Relaxed point defects in Na3Cu3SSe2 (Cmcm)

Each is one defect in a periodic cell, named by the atoms that it adds and removes. Nearby atoms may have rearranged, and its site needn't be the most stable one. Unless it was free, the lattice is the bulk crystal's, which may come from another functional.

One S vacancy (Cu18Na18S5Se12, charge +2), loosely relaxed in r2SCAN+rVV10:
53
Lattice="-6.0308 -3.4819 -8.0433 6.0308 -3.4819 -8.0433 0 -6.9639 8.0433" pbc="T T T"
Na 0 -7.107 -12.027
Cu 0.002 -4.546 -10.265
Se -2.004 -5.811 -10.171
Se 2.012 -5.81 -10.174
Cu -4.099 -4.689 -10.05
Cu -1.919 -8.173 -10.041
Cu 1.928 -8.173 -10.045
Cu 4.107 -4.69 -10.049
Cu 0.003 -11.506 -9.899
S 0.006 -9.293 -9.947
Na 0.011 -6.823 -8.173
Cu 0.001 -8.844 -6.053
S 0.001 -4.638 -6.066
Se -2.109 -8.105 -6.036
Se 2.104 -8.101 -6.033
Cu -1.929 -5.725 -6.032
Cu 1.938 -5.717 -6.031
Se -4.076 -4.734 -6.018
Se 4.085 -4.737 -6.019
Na -2.122 -10.385 -4.003
Na 2.126 -10.384 -4
Na -4.075 -6.993 -3.915
Na 4.082 -6.994 -3.916
Na 0.012 -6.857 -3.936
Na -1.897 -3.516 -3.921
Na 1.906 -3.518 -3.918
S 0.005 -9.294 -2.165
Cu -1.919 -8.178 -2.028
Cu 1.927 -8.177 -2.025
Se -2.006 -5.813 -2.003
Se 2.015 -5.811 -2
Cu 0.003 -4.549 -1.951
S 0.005 -2.33 -1.965
Se -4.02 -9.289 -1.897
Se 4.029 -9.291 -1.896
Na -1.87 -10.498 -0.146
Na 1.876 -10.498 -0.148
Na 0 -6.966 -0.061
Na -2.007 -3.481 -0.062
Na 2.005 -3.48 -0.058
Na -3.929 -6.914 -0.012
Na 3.929 -6.914 -0.013
Na 0.003 -0.127 -0.015
Cu -3.619 -9.522 1.991
Cu 3.616 -9.523 1.992
Cu 0.001 -9.397 2.007
Se -1.952 -8.039 2.016
Se 1.95 -8.037 2.015
Cu -1.89 -5.725 2.015
Cu 1.884 -5.724 2.014
S -0.005 -4.662 2.049
Cu 0.006 -2.51 2.02
Na 0 -6.917 4.119

One S vacancy (Cu18Na18S5Se12, charge -2), loosely relaxed in r2SCAN+rVV10:
53
Lattice="-6.0308 -3.4819 -8.0433 6.0308 -3.4819 -8.0433 0 -6.9639 8.0433" pbc="T T T"
Na 0 -6.919 -12.068
Cu 0.001 -4.458 -10.225
S 0.006 -9.295 -10.089
Cu -1.915 -8.159 -10.059
Cu 1.925 -8.158 -10.06
Cu -4.096 -4.706 -10.109
Cu 4.104 -4.708 -10.118
Se -1.997 -5.801 -9.967
Se 2.005 -5.799 -9.973
Cu 0.005 -11.523 -9.928
Na 1.971 -10.385 -8.052
Na -1.961 -10.384 -8.047
Na 0.002 -7.004 -7.97
Na -4 -6.941 -7.995
Na 4.007 -6.933 -7.992
Na -2.07 -3.47 -7.982
Na 2.071 -3.47 -7.98
Cu -1.189 -12.338 -6.212
Cu 1.185 -12.335 -6.228
Se -4.056 -4.535 -6.078
Se 4.058 -4.53 -6.065
Se -1.967 -8.194 -5.998
Se 1.972 -8.189 -6.006
Cu -1.944 -5.793 -6.008
Cu 1.946 -5.787 -6
S 0 -4.623 -5.96
Cu -0.007 -10.304 -5.649
Na -4.015 -6.959 -4.077
Na 4.022 -6.964 -4.073
Na -2.083 -3.467 -4.093
Na 2.089 -3.452 -4.091
Na -2.084 -10.443 -3.955
Na 2.079 -10.443 -3.959
Na 0.004 -7.202 -4.045
Se -4.005 -9.3 -2.138
Se 4.018 -9.3 -2.139
Cu 0.005 -4.543 -2.051
S 0.005 -2.333 -2.09
Se -2.005 -5.805 -2.022
Se 2.018 -5.805 -2.025
Cu -1.924 -8.171 -1.935
Cu 1.937 -8.169 -1.93
S 0.008 -9.239 -1.686
Na -0.001 -0.115 -0.143
Na 0.001 -6.943 0.062
Cu -0.002 -9.337 1.987
Se -2.12 -8.135 1.995
Se 2.114 -8.135 1.988
Cu -1.931 -5.756 2.004
Cu 1.934 -5.754 2.001
S 0.001 -4.631 1.971
Cu 0.002 -2.4 2.011
Na 0.008 -6.96 3.958

One Se vacancy (Cu18Na18S6Se11, charge -2), loosely relaxed in r2SCAN+rVV10:
53
Lattice="-6.0308 -3.4819 -8.0433 6.0308 -3.4819 -8.0433 0 -6.9639 8.0433" pbc="T T T"
Na 0.1 -6.899 -12.173
Cu -1.906 -8.207 -10.159
Se -2.009 -5.843 -10.16
S 0.023 -9.296 -10.073
Cu 1.937 -8.162 -10.064
Cu -4.105 -4.706 -10.128
Cu 0.001 -4.573 -10.113
Cu 4.118 -4.638 -10.107
Cu 0.006 -11.507 -10.005
Se 2.027 -5.809 -9.978
Na -2.036 -3.642 -8.192
Na 2.021 -10.396 -8.057
Na -2.013 -10.386 -8.012
Na -4.032 -6.934 -8.026
Na 0.015 -6.946 -8.021
Na 4.032 -7.045 -7.922
S 0.151 -11.621 -6.054
Se -1.986 -8.09 -6.06
Se -3.991 -4.542 -6.056
S -0.065 -4.446 -6.097
Cu 0.011 -9.403 -6.045
Se 2.026 -8.151 -6.011
Cu -1.903 -5.715 -6.02
Cu 1.843 -5.745 -6.014
Se 4.012 -4.623 -5.974
Na -1.993 -10.424 -4.078
Na 4.054 -7.269 -4.132
Na -4.027 -6.95 -4.062
Na 1.852 -3.427 -4.147
Na 0.021 -6.999 -4.042
Na -1.985 -3.417 -4.031
Na 1.951 -10.446 -3.938
Se -4.019 -9.3 -2.139
S 0.021 -9.32 -2.144
Cu 1.92 -8.174 -1.955
Se -1.995 -5.823 -2.033
Se 2.017 -5.811 -2.038
Cu 0.008 -4.535 -2.01
S 0 -2.325 -1.955
Cu -1.902 -8.207 -1.815
Se 4.025 -9.252 -1.721
Na -0.024 -6.874 0.049
Na -5.906 -10.395 0.075
Na 1.854 -10.39 0.094
Cu -3.291 -8.858 1.821
Cu -0.913 -8.928 1.755
Cu 4.151 -9.181 1.958
Se 1.947 -8.109 2.002
Cu 1.949 -5.728 2.017
S -0.022 -4.699 2.024
Cu 0.022 -2.454 2.035
Cu -2.036 -6.854 2.364
Na 0.036 -6.943 4.071

One interstitial S atom (Cu18Na18S7Se12, charge -2), loosely relaxed in r2SCAN+rVV10:
55
Lattice="-6.0308 -3.4819 -8.0433 6.0308 -3.4819 -8.0433 0 -6.9639 8.0433" pbc="T T T"
Na 0.005 -7.142 -12.025
S 0.004 -9.247 -10.315
Cu 0.003 -4.494 -10.301
Cu -1.928 -8.156 -10.098
Cu 1.934 -8.155 -10.098
Cu -4.091 -4.685 -10.108
Cu 4.095 -4.686 -10.108
Cu 0 -11.458 -9.855
Se -2.043 -5.822 -9.855
Se 2.049 -5.822 -9.852
Na 0.005 -7.018 -8.04
S 0.005 -11.575 -7.574
Cu -1.556 -12.532 -6.075
Cu 1.563 -12.533 -6.073
Cu -0.002 -9.784 -6.07
Se -1.977 -8.151 -6.063
Se 1.986 -8.149 -6.067
Se -4.032 -4.554 -6.084
Se 4.042 -4.554 -6.082
Cu -1.937 -5.759 -6.047
Cu 1.946 -5.757 -6.047
S 0.003 -4.628 -5.98
S 0.003 -11.577 -4.545
Na 0.004 -7.087 -4.087
Na -4.063 -6.965 -4.08
Na 4.072 -6.964 -4.084
Na -2.106 -3.416 -4.082
Na 2.113 -3.417 -4.082
Na -2.203 -10.37 -4.029
Na 2.208 -10.369 -4.033
Se -3.997 -9.284 -2.223
Se 3.997 -9.286 -2.223
Se -1.989 -5.8 -2.104
Se 1.996 -5.8 -2.104
Cu 0.003 -4.516 -2.108
S 0.003 -2.31 -2.137
Cu -1.904 -8.177 -2.041
Cu 1.906 -8.177 -2.04
S 0.002 -9.252 -1.715
Na 0.003 -0.199 -0.164
Na -3.796 -6.866 -0.115
Na 3.802 -6.868 -0.115
Na -2.034 -10.418 -0.014
Na 2.042 -10.419 -0.014
Na 0.002 -6.962 -0.007
Na -2.004 -3.477 -0.005
Na 2.009 -3.479 -0.005
S 0.004 -4.609 1.907
Cu 0.005 -9.363 1.994
Se -2.058 -8.122 1.967
Se 2.066 -8.121 1.972
Cu -1.913 -5.745 1.97
Cu 1.921 -5.745 1.975
Cu 0.006 -2.385 1.96
Na 0 -6.926 3.965

One interstitial Se atom (Cu18Na18S6Se13, charge -2), loosely relaxed in r2SCAN+rVV10:
55
Lattice="-6.0308 -3.4819 -8.0433 6.0308 -3.4819 -8.0433 0 -6.9639 8.0433" pbc="T T T"
Na 0.004 -7.131 -12.031
S 0.004 -9.233 -10.36
Cu 0.004 -4.494 -10.289
Cu -1.928 -8.152 -10.112
Cu 1.934 -8.152 -10.112
Cu -4.087 -4.685 -10.12
Cu 4.092 -4.687 -10.119
Cu -0.001 -11.45 -9.98
Se -2.042 -5.823 -9.845
Se 2.048 -5.824 -9.841
Na 0.005 -7.033 -8.036
Se 0.004 -11.573 -7.599
Se -1.984 -8.143 -6.051
Se 1.994 -8.142 -6.055
Se -4.029 -4.567 -6.074
Se 4.037 -4.567 -6.073
Cu -1.615 -12.555 -6.014
Cu 1.619 -12.556 -6.011
Cu 0.003 -9.719 -6.004
Cu -1.933 -5.758 -6.044
Cu 1.941 -5.756 -6.044
S 0.003 -4.629 -5.974
S 0.004 -11.573 -4.53
Na 0.003 -7.074 -4.081
Na -4.048 -6.951 -4.091
Na 4.056 -6.952 -4.093
Na -2.099 -3.418 -4.08
Na 2.105 -3.419 -4.081
Na -2.198 -10.371 -4.031
Na 2.206 -10.373 -4.036
Se -3.99 -9.286 -2.253
Se 3.991 -9.289 -2.254
S 0.003 -2.31 -2.15
Se -1.985 -5.798 -2.11
Se 1.993 -5.8 -2.111
Cu 0.004 -4.515 -2.109
Cu -1.901 -8.18 -2.049
Cu 1.901 -8.181 -2.049
S 0.001 -9.254 -1.698
Na 0.002 -0.266 -0.161
Na -3.741 -6.834 -0.11
Na 3.748 -6.835 -0.109
Na -2.04 -10.419 -0.013
Na 2.044 -10.418 -0.014
Na 0.002 -6.962 -0.005
Na -2.004 -3.479 -0.004
Na 2.01 -3.48 -0.005
S 0.005 -4.611 1.89
Cu 0.005 -9.367 1.999
Se -2.047 -8.12 1.978
Se 2.057 -8.12 1.984
Cu -1.909 -5.744 1.983
Cu 1.919 -5.743 1.989
Cu 0.005 -2.391 1.973
Na 0.002 -6.932 3.961

Se in place of one Cu atom (Cu17Na18S6Se13, charge +1), loosely relaxed in r2SCAN+rVV10:
54
Lattice="-6.0308 -3.4819 -8.0433 6.0308 -3.4819 -8.0433 0 -6.9639 8.0433" pbc="T T T"
Na -0.05 -7.026 -12.014
Se 1.972 -5.803 -10.159
Cu 0.001 -11.517 -10.073
S -0.032 -9.302 -10.104
Cu 1.885 -8.178 -10.114
Se -2.03 -5.811 -10.078
Cu -4.136 -4.684 -10.108
Cu 4.076 -4.67 -10.13
Cu -0.019 -4.541 -10.076
Cu -1.957 -8.176 -10.032
Na 3.828 -6.89 -8.258
Na -1.877 -10.504 -8.096
Na -0.021 -6.962 -8.113
Na -3.934 -6.939 -8.141
Na 1.928 -3.518 -8.103
S -0.027 -11.645 -6.034
Cu 0.049 -9.467 -6.027
Se -1.837 -8.117 -6.042
Se 1.836 -8.024 -6.035
Cu -2.011 -5.747 -6.03
Cu 1.755 -5.676 -6.022
Se -4.146 -4.732 -6.036
Se 3.961 -4.739 -6.031
S -0.121 -4.54 -6.039
Na -1.912 -10.475 -3.95
Na 2.06 -10.363 -4.042
Na -2.01 -3.482 -4.019
Na 1.916 -3.503 -3.954
Na -3.913 -7.003 -3.921
Na -0.034 -6.981 -3.939
Na 3.825 -6.924 -3.804
Se -4.031 -9.296 -2.01
S -0.021 -9.294 -1.959
Se 3.993 -9.286 -1.95
Cu -1.934 -8.172 -1.961
Se -2.039 -5.806 -2.044
Cu -0.044 -4.525 -1.983
S -0.032 -2.315 -2.021
Cu 1.885 -8.167 -1.91
Se 1.964 -5.802 -1.917
Na -0.022 -0.067 -0.09
Na -2.037 -10.451 -0.031
Na -3.983 -6.913 0.01
Na -0.091 -6.837 0.07
Cu -4.216 -9.399 2.014
Cu 4.181 -9.401 2.004
Cu -0.148 -9.251 2.004
Se 2.053 -8.336 2.017
Se -2.181 -8.164 2.009
Cu 2.398 -6.103 1.997
Se -1.513 -4.948 1.997
S 0.834 -4.657 2.012
Cu -0.192 -2.709 2.018
Na -0.066 -6.827 3.966
